Relaxed structures from a DFT study of B on Si's site at the perfect 60° dislocation in Si (Fd-3m)

They can include metastable forms and reference structures, such as a clean host or a free molecule. Learned potentials proposed many of the starting structures, and made any amorphous part.

The defect in the dipole's cell (BSi575, charge -1), relaxed in r2SCAN:
576
Lattice="18.2425 -18.9558 -1.0481 21.6862 18.9558 0.6063 0 0 15.3992" pbc="T T T"
Si 23.838 -0.41 -0.185
Si 25.989 0.406 -0.22
Si 17.635 -2.761 -0.061
Si 19.816 -16.202 0.006
Si 22.103 -15.401 0.02
Si 20.056 -6.72 0.05
Si 22.268 -5.924 0.047
Si 15.484 -3.596 0.007
Si 22.135 -3.558 -0.042
Si 24.354 -2.744 -0.036
Si 15.474 -15.436 0.063
Si 15.634 -13.084 0.132
Si 22.273 -13.032 0.069
Si 17.84 -12.251 0.086
Si 24.548 -12.266 0.11
Si 17.892 -9.89 0.105
Si 24.598 -9.871 0.107
Si 20.103 -9.084 0.08
Si 13.502 -6.832 0.144
Si 26.85 -6.639 0.115
Si 15.644 -5.95 0.086
Si 29.092 -3.297 0.081
Si 11.299 -3.177 0.143
Si 13.54 -9.151 0.173
Si 26.853 -9.065 0.164
Si 29.104 -5.746 0.176
Si 11.341 -9.882 0.34
Si 31.522 -2.646 0.337
Si 10.893 -0.929 0.331
Si 32.215 -0.335 0.436
Si 9.127 -6.142 0.481
Si 38.779 -0.427 0.505
Si 34.489 0.39 0.509
Si 6.912 -6.784 0.603
Si 9.143 -3.856 0.586
Si 34.941 2.726 0.724
Si 4.985 -2.747 0.754
Si 30.793 3.837 0.892
Si 33.023 6.767 0.877
Si 5.431 -0.411 0.967
Si 7.707 0.312 1.037
Si 1.133 0.411 0.969
Si 30.809 6.123 0.999
Si 8.4 2.622 1.132
Si 28.596 9.865 1.14
Si 29.04 0.913 1.15
Si 28.639 3.161 1.34
Si 10.844 3.295 1.341
Si 10.842 5.751 1.293
Si 26.439 6.815 1.336
Si 13.079 9.082 1.302
Si 26.396 9.134 1.307
Si 24.298 13.067 1.347
Si 17.678 5.912 1.432
Si 24.301 5.923 1.392
Si 13.092 6.65 1.354
Si 19.891 6.707 1.431
Si 19.835 9.071 1.399
Si 15.339 9.87 1.37
Si 22.047 9.874 1.375
Si 22.091 12.235 1.393
Si 15.378 12.264 1.361
Si 17.653 13.022 1.407
Si 17.799 15.392 1.444
Si 24.45 15.419 1.415
Si 15.626 2.727 1.496
Si 22.318 2.741 1.541
Si 17.836 3.546 1.515
Si 24.472 3.566 1.468
Si 20.094 16.186 1.466
Si 13.98 -0.456 1.675
Si 20.552 -0.416 1.726
Si 16.12 0.389 1.664
Si 22.73 0.399 1.732
Si 27.185 -0.303 1.753
Si 18.752 -15.4 1.944
Si 18.771 -3.566 1.878
Si 25.555 -3.496 1.939
Si 14.382 -2.807 1.927
Si 20.96 -2.763 1.864
Si 16.514 -16.24 1.966
Si 18.927 -13.039 2
Si 21.167 -12.237 1.996
Si 21.222 -9.868 2.005
Si 16.797 -9.097 2.036
Si 23.46 -9.078 2.022
Si 16.743 -6.743 2.012
Si 23.427 -6.698 1.985
Si 18.928 -5.927 1.967
Si 25.662 -5.881 2.02
Si 12.367 -3.905 2.047
Si 27.797 -2.613 1.973
Si 14.574 -12.263 2.066
Si 14.612 -9.925 2.094
Si 27.974 -9.916 2.109
Si 30.225 -6.613 2.13
Si 12.436 -6.188 2.122
Si 32.515 -5.88 2.241
Si 10.236 -9.163 2.304
Si 32.628 -3.493 2.273
Si 34.974 -2.765 2.343
Si 31.165 0.708 2.261
Si 10.23 -6.863 2.365
Si 35.489 -0.434 2.431
Si 8.122 -2.95 2.546
Si 37.759 0.378 2.451
Si 5.862 -5.964 2.551
Si 5.934 -3.636 2.648
Si 33.952 3.611 2.667
Si 10.847 -0.896 2.776
Si 31.748 2.932 2.76
Si 34.054 5.941 2.773
Si 2.18 -0.399 2.894
Si 4.471 0.405 2.934
Si 8.567 -0.668 2.958
Si 4.949 2.743 2.993
Si 29.716 6.825 2.975
Si 29.697 9.129 3.036
Si 7.298 3.467 3.059
Si 7.42 5.859 3.092
Si 27.55 6.046 3.243
Si 9.709 6.604 3.196
Si 11.962 9.91 3.219
Si 25.307 9.934 3.226
Si 12.152 2.627 3.321
Si 14.284 5.885 3.302
Si 16.522 6.694 3.343
Si 23.196 6.717 3.318
Si 16.478 9.075 3.305
Si 23.137 9.075 3.293
Si 18.718 9.86 3.323
Si 18.766 12.23 3.329
Si 25.341 12.261 3.258
Si 21.007 13.028 3.327
Si 25.563 2.787 3.419
Si 14.398 3.5 3.383
Si 21.185 3.553 3.448
Si 27.647 3.72 3.373
Si 21.01 5.912 3.363
Si 21.174 15.39 3.381
Si 23.421 16.219 3.368
Si 12.693 0.307 3.502
Si 19 2.746 3.462
Si 17.231 -0.422 3.632
Si 19.398 0.398 3.624
Si 23.934 -0.395 3.686
Si 26.101 0.48 3.687
Si 22.122 -3.553 3.816
Si 17.648 -2.766 3.796
Si 24.339 -2.742 3.84
Si 19.817 -16.198 3.858
Si 15.461 -15.434 3.9
Si 22.1 -15.394 3.87
Si 22.271 -13.028 3.919
Si 17.839 -12.252 3.934
Si 20.103 -9.083 3.929
Si 20.056 -6.718 3.897
Si 15.644 -5.956 3.942
Si 22.271 -5.921 3.897
Si 15.498 -3.6 3.852
Si 11.222 -2.997 3.856
Si 15.628 -13.079 3.971
Si 24.545 -12.264 3.958
Si 17.891 -9.89 3.954
Si 24.595 -9.871 3.956
Si 26.85 -9.072 4.016
Si 13.515 -6.871 4.049
Si 26.842 -6.647 3.971
Si 29.092 -5.76 4.031
Si 29.078 -3.31 3.984
Si 13.544 -9.182 4.053
Si 11.338 -9.906 4.196
Si 31.5 -2.644 4.185
Si 32.051 -0.307 4.204
Si 9.136 -6.096 4.318
Si 34.395 0.406 4.322
Si 6.921 -6.757 4.444
Si 9.136 -3.797 4.41
Si 38.796 -0.433 4.363
Si 5.007 -2.748 4.621
Si 34.918 2.731 4.559
Si 33.014 6.74 4.736
Si 1.125 0.416 4.815
Si 30.801 3.78 4.77
Si 5.529 -0.423 4.857
Si 30.8 6.079 4.862
Si 7.876 0.29 4.975
Si 8.432 2.627 4.993
Si 28.599 9.889 4.984
Si 26.426 6.855 5.133
Si 26.393 9.166 5.128
Si 10.858 3.301 5.2
Si 10.848 5.752 5.15
Si 24.301 5.932 5.242
Si 13.098 6.642 5.21
Si 13.086 9.066 5.165
Si 15.343 9.862 5.224
Si 22.047 9.875 5.225
Si 22.092 12.238 5.245
Si 15.387 12.254 5.221
Si 24.303 13.063 5.209
Si 15.614 2.729 5.343
Si 28.716 2.979 5.328
Si 24.46 3.574 5.338
Si 17.674 5.909 5.284
Si 19.889 6.705 5.284
Si 19.834 9.071 5.251
Si 17.661 13.015 5.26
Si 17.824 15.381 5.309
Si 24.461 15.419 5.28
Si 20.106 16.182 5.321
Si 22.31 2.747 5.388
Si 17.832 3.54 5.366
Si 13.849 -0.501 5.497
Si 16.016 0.379 5.498
Si 20.564 -0.416 5.562
Si 22.73 0.405 5.559
Si 18.776 -3.569 5.737
Si 20.963 -2.762 5.727
Si 27.249 -0.329 5.687
Si 16.5 -16.236 5.81
Si 18.744 -15.404 5.793
Si 21.164 -12.24 5.848
Si 23.423 -6.702 5.838
Si 18.936 -5.928 5.819
Si 12.296 -3.737 5.809
Si 25.552 -3.506 5.804
Si 14.384 -2.81 5.763
Si 18.923 -13.042 5.851
Si 14.592 -12.277 5.922
Si 21.219 -9.871 5.857
Si 16.802 -9.095 5.887
Si 23.458 -9.083 5.874
Si 16.751 -6.74 5.862
Si 12.388 -6.063 5.938
Si 25.659 -5.889 5.88
Si 27.798 -2.642 5.888
Si 14.63 -9.95 5.955
Si 27.975 -9.911 5.963
Si 30.225 -6.607 5.987
Si 10.239 -9.146 6.144
Si 32.515 -5.87 6.087
Si 32.629 -3.478 6.123
Si 10.222 -6.842 6.205
Si 34.973 -2.759 6.187
Si 35.451 -0.422 6.245
Si 31.367 0.649 6.225
Si 37.74 0.382 6.284
Si 5.879 -5.958 6.406
Si 8.184 -2.95 6.419
Si 29.09 0.879 6.412
Si 5.978 -3.627 6.511
Si 33.996 3.619 6.533
Si 31.81 2.931 6.635
Si 34.072 5.946 6.629
Si 2.159 -0.395 6.728
Si 4.432 0.417 6.746
Si 4.948 2.748 6.835
Si 29.707 6.845 6.815
Si 8.768 -0.725 6.916
Si 7.297 3.482 6.9
Si 7.419 5.869 6.938
Si 29.701 9.146 6.876
Si 9.709 6.61 7.046
Si 27.574 3.887 7.138
Si 27.502 6.17 7.06
Si 23.141 9.081 7.144
Si 11.963 9.915 7.071
Si 25.325 9.91 7.086
Si 25.359 12.248 7.114
Si 12.154 2.596 7.181
Si 14.395 3.49 7.239
Si 14.281 5.878 7.162
Si 21.017 5.912 7.214
Si 16.518 6.689 7.196
Si 23.202 6.727 7.169
Si 16.476 9.069 7.16
Si 18.715 9.858 7.176
Si 18.763 12.227 7.187
Si 21.003 13.025 7.18
Si 21.166 15.386 7.24
Si 23.406 16.224 7.215
Si 19.002 2.746 7.312
Si 25.573 2.768 7.266
Si 21.187 3.551 7.302
Si 17.228 -0.418 7.447
Si 12.755 0.281 7.426
Si 23.843 -0.41 7.527
Si 19.407 0.398 7.456
Si 25.992 0.41 7.543
Si 17.635 -2.761 7.64
Si 19.816 -16.202 7.708
Si 22.103 -15.401 7.721
Si 15.484 -3.596 7.706
Si 22.135 -3.556 7.677
Si 24.354 -2.743 7.713
Si 15.475 -15.436 7.764
Si 15.634 -13.084 7.833
Si 22.273 -13.032 7.77
Si 17.84 -12.251 7.787
Si 24.548 -12.266 7.811
Si 17.892 -9.89 7.805
Si 24.598 -9.871 7.809
Si 20.103 -9.083 7.782
Si 13.502 -6.832 7.844
Si 20.056 -6.719 7.751
Si 26.849 -6.639 7.83
Si 15.644 -5.95 7.786
Si 22.269 -5.923 7.752
Si 11.3 -3.177 7.841
Si 13.54 -9.151 7.873
Si 26.853 -9.065 7.87
Si 29.104 -5.749 7.893
Si 29.09 -3.3 7.903
Si 11.34 -9.883 8.04
Si 10.893 -0.928 8.029
Si 31.525 -2.647 8.054
Si 32.219 -0.336 8.146
Si 9.127 -6.142 8.18
Si 38.779 -0.428 8.213
Si 34.492 0.39 8.215
Si 6.912 -6.783 8.302
Si 9.144 -3.855 8.285
Si 34.942 2.726 8.426
Si 4.985 -2.746 8.454
Si 30.791 3.832 8.597
Si 33.022 6.766 8.578
Si 5.431 -0.41 8.667
Si 7.707 0.312 8.737
Si 1.133 0.411 8.673
Si 30.808 6.12 8.7
Si 8.399 2.622 8.833
Si 28.596 9.866 8.839
Si 29.041 0.902 8.859
Si 28.637 3.152 9.041
Si 10.844 3.295 9.042
Si 10.842 5.751 8.998
Si 26.438 6.816 9.037
Si 13.078 9.084 9.027
Si 26.397 9.135 9.007
Si 24.298 13.067 9.047
Si 17.678 5.913 9.133
Si 24.298 5.93 9.094
Si 13.092 6.651 9.064
Si 19.89 6.708 9.131
Si 19.835 9.072 9.1
Si 15.339 9.868 9.074
Si 22.046 9.875 9.075
Si 22.091 12.236 9.094
Si 15.379 12.262 9.075
Si 17.653 13.022 9.113
Si 24.45 15.419 9.116
Si 15.626 2.727 9.196
Si 22.317 2.741 9.243
Si 17.835 3.546 9.215
Si 24.467 3.576 9.175
Si 17.799 15.392 9.174
Si 20.094 16.186 9.179
Si 13.979 -0.456 9.374
Si 20.551 -0.415 9.429
Si 16.119 0.389 9.363
Si 22.731 0.399 9.44
Si 27.232 -0.376 9.496
Si 18.749 -15.401 9.645
Si 18.766 -3.566 9.581
Si 14.38 -2.807 9.626
Si 20.953 -2.762 9.572
Si 16.511 -16.242 9.669
Si 18.927 -13.04 9.701
Si 21.167 -12.235 9.696
Si 21.224 -9.867 9.706
Si 16.796 -9.098 9.736
Si 23.462 -9.073 9.724
Si 16.742 -6.744 9.711
Si 23.432 -6.693 9.687
Si 18.927 -5.927 9.668
Si 25.664 -5.87 9.734
Si 12.367 -3.905 9.746
Si 25.623 -3.485 9.673
Si 14.573 -12.264 9.766
Si 14.612 -9.927 9.794
Si 27.977 -9.908 9.816
Si 12.436 -6.188 9.821
Si 30.2 -6.562 9.878
Si 32.501 -5.869 9.942
Si 27.926 -2.691 9.911
Si 10.236 -9.163 10.004
Si 32.566 -3.484 10.024
Si 31.162 0.702 9.97
Si 10.23 -6.863 10.065
Si 34.935 -2.764 10.061
Si 35.475 -0.438 10.142
Si 8.123 -2.95 10.246
Si 37.75 0.376 10.156
Si 5.863 -5.963 10.251
Si 5.936 -3.636 10.347
Si 33.951 3.609 10.369
Si 10.847 -0.896 10.475
Si 31.75 2.924 10.462
Si 34.054 5.939 10.473
Si 2.181 -0.398 10.597
Si 4.472 0.407 10.635
Si 8.567 -0.668 10.658
Si 4.95 2.744 10.693
Si 29.716 6.826 10.674
Si 29.697 9.129 10.735
Si 7.298 3.47 10.759
Si 7.422 5.862 10.793
Si 27.551 6.046 10.942
Si 9.71 6.61 10.899
Si 11.952 9.944 10.935
Si 25.307 9.935 10.925
Si 12.152 2.627 11.022
Si 14.285 5.883 11.007
Si 16.521 6.695 11.045
Si 23.194 6.723 11.018
Si 16.478 9.076 11.009
Si 23.136 9.079 10.993
Si 18.718 9.86 11.024
Si 18.765 12.229 11.034
Si 25.341 12.262 10.958
Si 21.007 13.028 11.029
Si 25.564 2.783 11.115
Si 14.399 3.499 11.084
Si 21.182 3.554 11.148
Si 27.646 3.721 11.072
Si 21.009 5.913 11.062
Si 21.177 15.389 11.088
Si 23.423 16.219 11.07
Si 12.692 0.307 11.202
Si 18.999 2.746 11.162
Si 17.229 -0.423 11.331
Si 19.394 0.399 11.324
Si 23.949 -0.399 11.385
Si 26.121 0.477 11.383
Si 22.128 -3.552 11.515
Si 17.642 -2.767 11.496
Si 24.349 -2.749 11.54
Si 19.818 -16.196 11.558
Si 15.448 -15.443 11.6
Si 22.102 -15.39 11.57
Si 22.276 -13.022 11.619
Si 17.835 -12.255 11.634
Si 20.102 -9.084 11.629
Si 20.056 -6.718 11.597
Si 15.643 -5.956 11.641
Si 22.27 -5.92 11.597
Si 15.494 -3.601 11.552
Si 11.222 -2.997 11.556
Si 15.624 -13.086 11.671
Si 24.551 -12.251 11.658
Si 17.889 -9.892 11.653
Si 24.608 -9.853 11.656
Si 26.865 -9.034 11.715
Si 13.514 -6.872 11.748
Si 26.886 -6.595 11.67
Si 29.083 -5.514 11.725
B 29.047 -3.342 11.696
Si 13.543 -9.183 11.752
Si 11.337 -9.907 11.896
Si 31.231 -2.718 11.869
Si 31.981 -0.387 11.903
Si 9.136 -6.096 12.018
Si 34.344 0.38 12.021
Si 6.922 -6.757 12.144
Si 9.136 -3.797 12.11
Si 38.794 -0.433 12.064
Si 5.01 -2.748 12.32
Si 34.903 2.71 12.258
Si 33.013 6.74 12.435
Si 1.124 0.418 12.515
Si 30.801 3.779 12.468
Si 5.531 -0.422 12.557
Si 30.8 6.078 12.561
Si 7.877 0.291 12.674
Si 8.433 2.628 12.693
Si 28.599 9.89 12.683
Si 10.848 5.754 12.85
Si 26.426 6.856 12.831
Si 26.393 9.167 12.827
Si 10.858 3.302 12.9
Si 24.3 5.934 12.939
Si 13.097 6.648 12.91
Si 13.082 9.075 12.865
Si 15.339 9.869 12.924
Si 22.048 9.875 12.926
Si 22.093 12.237 12.945
Si 15.377 12.263 12.921
Si 24.304 13.063 12.909
Si 15.615 2.727 13.043
Si 28.717 2.977 13.024
Si 24.458 3.578 13.028
Si 17.675 5.909 12.984
Si 19.889 6.705 12.984
Si 19.835 9.071 12.951
Si 17.654 13.017 12.96
Si 17.813 15.384 13.01
Si 24.466 15.418 12.98
Si 20.1 16.182 13.021
Si 22.31 2.747 13.085
Si 17.832 3.541 13.066
Si 13.848 -0.501 13.197
Si 16.015 0.378 13.198
Si 22.729 0.403 13.248
Si 20.563 -0.416 13.257
Si 27.284 -0.384 13.349
Si 18.772 -3.57 13.434
Si 20.957 -2.763 13.418
Si 27.927 -2.716 13.354
Si 16.496 -16.238 13.508
Si 18.741 -15.404 13.491
Si 18.923 -13.043 13.55
Si 21.164 -12.239 13.546
Si 23.428 -6.699 13.535
Si 18.934 -5.929 13.518
Si 12.294 -3.737 13.51
Si 25.615 -3.495 13.474
Si 14.382 -2.81 13.464
Si 14.59 -12.278 13.621
Si 21.221 -9.87 13.555
Si 16.801 -9.096 13.586
Si 23.459 -9.078 13.571
Si 16.75 -6.741 13.562
Si 30.201 -6.556 13.637
Si 12.388 -6.063 13.638
Si 25.66 -5.878 13.566
Si 14.629 -9.951 13.654
Si 27.978 -9.901 13.654
Si 10.239 -9.146 13.844
Si 32.497 -5.856 13.784
Si 32.56 -3.465 13.764
Si 10.222 -6.842 13.904
Si 34.932 -2.759 13.87
Si 35.436 -0.427 13.935
Si 31.359 0.644 13.911
Si 37.73 0.38 13.979
Si 5.88 -5.958 14.106
Si 8.185 -2.95 14.119
Si 29.083 0.875 14.105
Si 5.98 -3.627 14.211
Si 33.993 3.617 14.23
Si 31.809 2.925 14.331
Si 34.071 5.944 14.328
Si 2.162 -0.394 14.426
Si 4.433 0.418 14.445
Si 4.949 2.75 14.534
Si 29.707 6.846 14.514
Si 8.768 -0.725 14.615
Si 7.298 3.485 14.599
Si 7.421 5.873 14.636
Si 29.7 9.146 14.575
Si 9.71 6.617 14.743
Si 27.575 3.888 14.833
Si 27.502 6.171 14.758
Si 23.142 9.08 14.844
Si 11.954 9.95 14.754
Si 25.325 9.91 14.785
Si 25.359 12.247 14.813
Si 12.154 2.596 14.88
Si 25.575 2.766 14.945
Si 14.396 3.488 14.937
Si 14.282 5.875 14.857
Si 21.018 5.911 14.913
Si 16.518 6.69 14.895
Si 23.203 6.725 14.868
Si 16.476 9.071 14.856
Si 18.715 9.858 14.874
Si 18.762 12.226 14.882
Si 21.002 13.024 14.878
Si 21.17 15.386 14.934
Si 23.409 16.224 14.912
Si 19.002 2.746 15.012
Si 21.188 3.55 15
Si 17.228 -0.418 15.146
Si 12.756 0.281 15.126
Si 19.407 0.398 15.153
